Relaxed crystal structures

CsLiS (Cmce), relaxed in r2SCAN+rVV10:
{"group": "Cmce", "cell": {"a": 10.495, "b": 7.988, "c": 8.024}, "sites": [["Cs", "8d", 0.1869, 0, 0], ["Li", "8f", 0, 0.1236, 0.3758], ["S", "8f", 0, 0.1701, 0.6679]]}

Li2BeS2 (Ibam), relaxed in r2SCAN+rVV10:
{"group": "Ibam", "cell": {"a": 5.641, "b": 9.928, "c": 5.202}, "sites": [["Be", "4a", 0, 0, 0.25], ["Li", "8j", 0.1508, 0.361, 0], ["S", "8j", 0.2149, 0.115, 0]]}

Li2SiS3 (Cc), relaxed in r2SCAN+rVV10:
{"group": "Cc", "cell": {"a": 6.44, "b": 11.845, "c": 6.204, "beta": 103.57}, "sites": [["Si", "4a", 0, 0.9181, 0], ["Li", "4a", -0.0198, 0.2484, -0.0209], ["Li", "4a", -0.0333, 0.5933, -0.0272], ["S", "4a", 0.8702, 0.0672, 0.1375], ["S", "4a", 0.3303, 0.919, 0.0775], ["S", "4a", 0.8589, 0.7737, 0.0908]]}

LiGaS2 (P3121), relaxed in r2SCAN+rVV10:
{"group": "P3_121", "cell": {"a": 6.092, "c": 7.19}, "sites": [["Ga", "3a", 0.426, 0, "1/3"], ["Li", "3b", 0.3511, 0, "5/6"], ["S", "6c", 0.3795, 0.3395, 0.2595]]}

Li4SnS4 (I-42m), relaxed in r2SCAN+rVV10:
{"group": "I-42m", "cell": {"a": 5.799, "c": 11.255}, "sites": [["Sn", "2a", 0, 0, 0], ["Li", "4c", 0, 0.5, 0], ["Li", "4d", 0, 0.5, 0.25], ["S", "8i", 0.2421, 0.2421, 0.1194]]}

Li3SbS4 (I-42m), relaxed in r2SCAN+rVV10:
{"group": "I-42m", "cell": {"a": 6.191, "c": 8.481}, "sites": [["Sb", "2a", 0, 0, 0], ["Li", "4c", 0, 0.5, 0], ["Li", "2b", 0, 0, 0.5], ["S", "8i", 0.23, 0.23, 0.1422]]}

Li3SbS4 (Pban), relaxed in r2SCAN+rVV10:
{"group": "Pban", "origin": 1, "cell": {"a": 12.272, "b": 6.141, "c": 4.406}, "sites": [["Sb", "2a", 0, 0, 0], ["Li", "2c", 0.5, 0, 0.5], ["Li", "4h", 0.2388, 0, 0.5], ["S", "8m", 0.1205, 0.2435, 0.2379]]}

Li3SbS4 (Pban), relaxed in r2SCAN+rVV10:
{"group": "Pban", "origin": 1, "cell": {"a": 11.52, "b": 5.695, "c": 5.292}, "sites": [["Sb", "2a", 0, 0, 0], ["Li", "2c", 0.5, 0, 0.5], ["Li", "4g", 0.2744, 0, 0], ["S", "8m", 0.1261, 0.2224, 0.2536]]}
